Relaxed structures from a DFT study of these cases:
- an O vacancy near the interface of amorphous SiO2 on amorphous InGaZnO4
- an O vacancy with added F near the interface of amorphous SiO2 on amorphous InGaZnO4

They can include metastable forms and reference structures, such as a clean host or a free molecule. Learned potentials proposed many of the starting structures, and made any amorphous part.

A periodic cell (FGa20In20O149Si35Zn20, charge +1), relaxed in HSE06:
245
Lattice="11 0 0 0 11 0 0 0 26.3236" pbc="T T T"
O 6.912 4.552 0.027
O 4.796 10.317 0.006
Si 9.338 10.075 0.107
O 7.65 9.966 0.209
O 9.804 0.543 0.404
O 6.76 1.893 0.441
Zn 8.891 2.143 0.54
O 1.575 7.504 0.526
O 4.685 3.748 0.57
Zn 0.457 5.82 0.602
Ga 6.296 0.154 0.732
O 2.195 2.514 0.741
O 2.182 10.465 0.825
In 5.404 5.799 0.908
O 9.55 6.054 1.013
O 6.657 7.457 1.107
O 10.019 9.046 1.187
In 8.62 7.609 1.867
Ga 0.939 8.722 1.924
Zn 3.015 3.883 1.99
O 9.099 3.209 2.142
In 1.921 1.01 2.204
O 1.069 4.736 2.201
O 6.039 10.787 2.494
O 4.331 5.41 2.676
Zn 4.604 9.397 2.741
Ga 10.717 3.601 2.862
O 2.729 8.472 2.856
O 10.993 7.489 3.102
O 0.756 10.264 3.126
O 6.015 2.834 3.219
O 0.478 2.013 3.35
Zn 7.871 2.453 3.364
O 3.508 10.947 3.388
O 3.153 2.545 3.461
O 8.162 8.551 3.653
Ga 5.552 4.507 3.805
Zn 3.673 6.995 3.757
O 7.016 5.606 3.918
Zn 0.807 5.904 3.9
Zn 7.41 10.3 3.852
In 5.034 1.211 4.036
O 8.55 0.85 4.22
Ga 2.233 9.85 4.173
O 5.145 8.226 4.287
O 10.364 4.507 4.499
In 10.628 0.622 4.662
Zn 6.845 7.395 4.846
In 9.948 8.16 4.772
O 2.42 6.139 4.942
Ga 2.543 2.203 5.172
In 8.42 4.92 5.338
O 6.184 10.913 5.291
O 1.721 0.568 5.432
O 4.763 4.587 5.471
O 7.269 3.183 5.663
O 2.626 9.018 5.727
O 10.527 9.84 5.714
O 8.589 6.933 5.818
O 4.237 1.878 5.932
Zn 5.058 9.325 5.99
O 0.179 7.008 6.101
In 7.877 1.244 6.343
O 10.053 1.861 6.318
O 1.855 3.552 6.277
Zn 10.852 3.644 6.338
Ga 3.143 4.979 6.287
Ga 1.881 7.525 6.51
Ga 5.639 3.526 6.756
O 6.237 7.97 6.973
O 9.41 4.775 7.278
In 2.002 10.49 7.269
O 2.989 6.384 7.448
Ga 9.985 6.617 7.49
O 8.177 10.539 7.476
Zn 10.037 9.824 7.592
O 4.245 10.174 7.579
Ga 4.492 0.994 7.665
O 6.113 1.854 7.665
O 6.522 4.882 7.792
O 3.962 3.889 7.894
Ga 7.528 8.876 7.902
O 1.562 8.624 8.179
O 2.738 1.259 8.264
Zn 10.319 1.646 8.326
O 9.205 8.122 8.252
Ga 2.354 3.038 8.437
Zn 5.69 6.653 8.372
O 0.307 10.99 8.446
O 8.45 2.231 8.535
Ga 7.967 4.032 8.607
O 0.521 3.248 8.727
O 0.349 6.156 8.769
In 2.268 6.968 9.382
Ga 6.798 1.503 9.469
O 4.331 7.673 9.473
O 6.83 9.155 9.604
O 5.015 0.728 9.728
Ga 10.785 4.678 9.659
In 4.741 9.646 9.726
Zn 4.798 4.122 9.766
O 8.95 4.927 9.9
Zn 0.865 9.628 9.959
O 6.556 3.289 10.081
O 3.071 3.066 10.25
O 6.314 6.212 10.416
O 3.508 5.589 10.554
O 2.815 10.114 10.73
O 10.209 10.326 10.783
In 3.074 1.129 10.863
O 7.592 0.742 10.976
In 8.285 9.649 10.952
Ga 7.966 5.913 11.143
O 1.37 8.002 11.081
Ga 4.774 6.82 11.235
O 0.551 4.972 11.316
O 9.717 2.549 11.442
Zn 2.421 4.317 11.581
Ga 10.452 0.889 11.732
O 8.986 7.336 11.671
O 1.195 1.462 11.875
In 7.699 2.685 11.904
O 4.769 8.563 12.008
In 0.151 6.896 12.344
O 7.659 4.72 12.517
Zn 10.656 3.811 12.624
In 2.693 8.951 12.666
O 5.726 2.696 12.909
O 7.559 9.457 12.893
O 3.582 1.156 12.954
O 4.553 5.922 13.054
O 9.906 0.031 13.366
O 2.167 6.982 13.431
O 2.516 4.297 13.476
Ga 5.752 9.15 13.535
Zn 8.534 7.872 13.57
O 5.891 0.126 13.67
Si 4.99 1.46 13.692
In 5.995 4.581 13.717
O 10.288 5.491 13.652
O 10.439 8.392 13.686
O 1.358 10.227 13.747
Zn 7.884 0.204 13.759
In 1.69 1.496 13.919
Si 3.108 5.739 13.911
O 8.216 2.089 14.029
O 10.857 2.615 14.115
Si 10.812 9.889 14.123
O 6.644 7.687 14.425
O 4.079 9.168 14.483
Si 9.48 2.528 14.971
O 4.643 2.007 15.159
Si 9.82 5.443 15.195
O 8.69 6.624 15.397
O 9.155 4.016 15.529
O 6.422 5.232 15.526
O 3.504 5.75 15.489
Si 7.05 6.687 15.652
O 10.395 10.039 15.688
O 1.77 1.653 15.889
Si 4.057 9.525 16.078
O 9.675 1.526 16.216
O 0.071 5.714 16.153
O 5.393 10.406 16.32
O 7.912 10.668 16.427
O 2.702 10.271 16.5
Si 9.501 10.984 16.643
Si 4.796 2.229 16.765
O 4.47 3.764 16.972
Si 3.649 5.133 16.993
O 4.249 8.27 17.044
Si 2.341 0.759 17.068
O 6.714 7.309 17.091
Si 6.538 0.086 17.216
O 6.283 1.689 17.163
O 3.742 1.366 17.62
O 2.151 4.924 17.573
Si 0.646 5.514 17.637
Si 5.314 7.424 17.91
O 4.529 6.026 18.027
O 9.903 10.738 18.171
O 1.333 0.696 18.317
O 0.671 6.994 18.296
O 10.673 4.544 18.492
O 6.539 10.562 18.735
Si 10.919 0.628 19.073
O 10.184 2.053 19.237
O 5.773 8.105 19.309
F 5.625 3.3 19.56
O 2.686 8.135 19.625
Si 10.428 3.554 19.746
Si 1.271 7.355 19.739
Si 5.922 9.625 19.898
O 4.402 10.01 20.312
O 3.222 3.87 20.399
O 1.533 5.973 20.512
O 0.15 10.954 20.506
O 0.269 8.316 20.565
O 0.737 3.495 20.678
Si 4.785 3.909 20.733
O 9.188 4.067 20.671
O 5.18 5.46 20.912
Si 3.382 8.898 20.878
Si 1.9 4.513 21.06
O 6.778 9.777 21.245
Si 0.635 9.687 21.364
O 2.223 9.683 21.676
O 4.088 7.77 21.819
O 5.063 3.057 22.064
Si 5.02 6.492 22.138
Si 8.894 3.963 22.257
O 6.512 6.988 22.433
O 7.634 3.007 22.54
O 2.057 4.695 22.651
O 8.939 8.028 22.839
O 10.908 9.744 22.782
Si 6.827 10.369 22.77
O 6.146 0.835 22.862
Si 6.203 2.428 23.016
O 10.237 3.463 22.998
O 8.57 5.411 22.951
O 8.412 10.599 23.068
Si 7.896 6.869 23.209
O 4.418 5.642 23.405
Si 9.479 9.449 23.422
O 6.173 9.38 23.842
Si 2.964 5.088 23.912
O 5.864 2.873 24.538
Si 10.607 3.475 24.575
O 2.355 6.37 24.714
O 0.771 2.393 24.845
O 2.998 3.734 24.816
O 7.621 6.894 24.816
O 9.688 9.387 25.01
O 3.015 0.949 25.122
O 2.849 9.106 25.079
O 10.912 4.961 25.187
O 9.163 3.196 25.298
Si 2.281 2.394 25.444
In 6.217 8.449 25.619
In 8.727 5.273 25.66
Si 2.763 7.594 25.703
Si 3.191 10.499 25.885
Si 5.997 3.21 26.112
O 4.316 7.282 26.174

A periodic cell (FGa20In20O149Si35Zn20, net moment 1 μB), relaxed in HSE06:
245
Lattice="11 0 0 0 11 0 0 0 26.3236" pbc="T T T"
O 6.9 4.566 0.012
Si 9.334 10.076 0.103
O 7.646 9.983 0.189
O 9.805 0.546 0.381
O 6.763 1.905 0.437
O 1.562 7.522 0.517
Zn 8.891 2.144 0.555
O 4.679 3.753 0.569
Zn 0.459 5.827 0.606
Ga 6.295 0.167 0.731
O 2.188 2.534 0.734
O 2.203 10.5 0.817
In 5.395 5.811 0.922
O 9.556 6.056 1.018
O 6.666 7.458 1.1
O 10.002 9.046 1.186
In 8.622 7.597 1.902
Ga 0.913 8.713 1.944
Zn 2.994 3.901 2.002
O 9.078 3.225 2.141
In 1.916 1.024 2.205
O 1.058 4.748 2.202
O 6.028 10.791 2.486
O 4.305 5.418 2.675
Zn 4.593 9.4 2.748
Ga 10.701 3.612 2.859
O 2.696 8.476 2.858
O 10.955 7.489 3.108
O 0.739 10.271 3.118
O 5.997 2.851 3.209
O 0.452 2.015 3.33
Zn 7.856 2.473 3.384
O 3.499 10.95 3.386
O 3.131 2.549 3.457
O 8.146 8.556 3.674
Ga 5.537 4.522 3.806
Zn 3.651 7.002 3.759
O 7.001 5.626 3.914
Zn 0.783 5.91 3.92
Zn 7.394 10.308 3.854
In 5.023 1.224 4.033
O 8.538 0.856 4.216
Ga 2.216 9.864 4.174
O 5.122 8.23 4.282
O 10.353 4.512 4.499
In 10.612 0.631 4.659
In 9.931 8.174 4.795
O 2.402 6.148 4.95
Zn 6.825 7.404 4.864
Ga 2.527 2.215 5.175
In 8.406 4.927 5.336
O 6.166 10.92 5.289
O 1.706 0.578 5.42
O 4.746 4.598 5.471
O 7.253 3.185 5.657
O 2.61 9.03 5.727
O 10.536 9.851 5.732
O 8.58 6.936 5.844
O 4.223 1.894 5.929
Zn 5.037 9.336 5.983
O 0.17 7.012 6.111
In 7.863 1.241 6.343
O 10.043 1.857 6.329
O 1.836 3.562 6.281
Zn 10.833 3.642 6.339
Ga 3.126 4.986 6.294
Ga 1.873 7.534 6.515
Ga 5.619 3.525 6.75
O 6.213 7.97 6.962
O 9.397 4.772 7.287
In 1.963 10.498 7.265
O 2.998 6.4 7.451
Ga 9.963 6.623 7.492
O 8.149 10.535 7.489
Zn 10.011 9.829 7.604
O 4.225 10.175 7.577
Ga 4.464 0.997 7.659
O 6.09 1.851 7.656
O 6.501 4.884 7.79
O 3.944 3.898 7.903
Ga 7.503 8.863 7.91
O 2.71 1.264 8.244
O 1.554 8.629 8.189
Zn 10.302 1.649 8.347
Zn 5.624 6.638 8.329
O 9.187 8.125 8.273
Ga 2.34 3.039 8.448
O 8.428 2.231 8.533
O 0.281 10.987 8.47
Ga 7.954 4.035 8.595
O 0.508 3.247 8.753
O 0.335 6.162 8.774
Ga 6.769 1.501 9.447
In 2.248 6.976 9.387
O 4.324 7.66 9.484
O 6.81 9.14 9.616
O 4.985 0.734 9.725
Ga 10.765 4.687 9.656
In 4.72 9.646 9.7
Zn 4.784 4.126 9.777
O 8.931 4.915 9.907
Zn 0.866 9.644 9.98
O 6.538 3.281 10.082
O 3.068 3.059 10.259
O 6.281 6.161 10.455
O 3.457 5.593 10.583
O 2.815 10.116 10.742
In 3.08 1.126 10.909
In 8.292 9.689 10.926
O 10.238 10.35 10.857
O 7.546 0.73 10.956
Ga 7.952 5.912 11.143
O 1.36 7.997 11.101
Ga 4.749 6.802 11.239
O 0.488 4.975 11.345
O 9.695 2.508 11.465
Zn 2.336 4.311 11.543
O 8.98 7.33 11.671
Ga 10.519 0.899 11.832
O 1.229 1.562 11.942
In 7.674 2.655 11.876
O 4.744 8.518 12.044
In 0.118 6.915 12.361
O 7.718 4.694 12.524
Zn 10.451 3.879 12.613
In 2.677 8.913 12.681
O 5.76 2.702 12.928
O 7.544 9.479 12.873
O 3.601 1.223 12.994
O 4.526 5.814 13.073
O 9.925 0.047 13.437
O 2.149 6.868 13.428
O 2.489 4.172 13.487
Ga 5.754 9.146 13.53
Zn 8.524 7.902 13.551
O 5.894 0.129 13.709
Si 5.02 1.477 13.717
In 6.063 4.583 13.732
O 10.228 5.53 13.695
O 10.402 8.393 13.725
O 1.38 10.145 13.721
Zn 7.904 0.201 13.771
In 1.816 2.014 13.919
Si 3.093 5.645 13.921
O 8.205 2.093 14.06
O 10.816 2.718 14.128
Si 10.857 9.886 14.147
O 6.682 7.673 14.409
O 4.105 9.133 14.505
Si 9.46 2.548 15
O 4.687 2.064 15.182
Si 9.795 5.451 15.245
O 3.468 5.653 15.501
O 8.693 6.633 15.519
O 9.115 4.027 15.582
O 6.408 5.256 15.554
Si 7.053 6.705 15.677
O 10.448 10.039 15.724
O 1.809 1.764 15.886
Si 4.05 9.548 16.077
O 9.694 1.531 16.228
O 0.091 5.679 16.162
O 5.402 10.403 16.336
O 2.7 10.329 16.444
O 7.935 10.662 16.429
Si 9.527 10.983 16.644
Si 4.829 2.233 16.795
Si 2.349 0.81 17.028
Si 3.645 5.107 17.026
O 4.5 3.761 17.054
O 6.657 7.369 17.082
O 4.185 8.315 17.088
Si 6.56 0.074 17.22
O 6.311 1.68 17.186
O 3.759 1.362 17.621
O 2.15 4.897 17.616
Si 0.652 5.509 17.652
Si 5.269 7.458 17.917
O 4.502 6.05 18.03
O 9.902 10.748 18.185
O 1.326 0.73 18.267
O 0.69 7 18.29
O 10.662 4.564 18.515
O 6.555 10.55 18.741
Si 10.934 0.644 19.058
O 10.194 2.064 19.244
O 5.747 8.11 19.324
F 5.639 3.3 19.586
O 2.694 8.151 19.632
Si 1.28 7.369 19.735
Si 10.426 3.563 19.759
Si 5.923 9.63 19.906
O 4.407 10.028 20.329
O 3.222 3.877 20.398
O 1.538 5.987 20.509
O 0.2 10.974 20.488
O 0.275 8.333 20.554
O 0.736 3.513 20.69
Si 4.784 3.913 20.746
O 9.178 4.062 20.675
O 5.177 5.464 20.919
Si 3.39 8.909 20.889
Si 1.904 4.528 21.062
O 6.787 9.78 21.247
Si 0.644 9.701 21.358
O 2.228 9.683 21.691
O 4.094 7.777 21.823
O 5.048 3.058 22.076
Si 5.027 6.5 22.145
Si 8.886 3.967 22.263
O 6.521 6.995 22.423
O 7.62 3.019 22.544
O 2.067 4.72 22.648
O 8.943 8.04 22.828
O 10.899 9.767 22.765
Si 6.827 10.372 22.774
O 6.143 0.838 22.857
O 8.573 5.424 22.933
Si 6.193 2.43 23.025
O 10.226 3.463 23.001
O 8.411 10.61 23.072
Si 7.903 6.879 23.206
O 4.426 5.655 23.412
Si 9.479 9.458 23.42
O 6.176 9.373 23.833
Si 2.965 5.112 23.917
O 5.854 2.872 24.542
Si 10.604 3.486 24.579
O 2.355 6.401 24.701
O 0.775 2.408 24.831
O 2.995 3.758 24.815
O 7.63 6.902 24.809
O 9.695 9.388 25.005
O 3.021 0.975 25.103
O 2.845 9.129 25.074
O 10.913 4.974 25.177
O 9.165 3.204 25.308
Si 2.282 2.413 25.442
In 6.215 8.462 25.628
In 8.723 5.281 25.677
Si 2.757 7.62 25.705
Si 3.199 10.526 25.874
Si 5.992 3.22 26.117
O 4.307 7.301 26.177
O 4.808 10.341 26.293
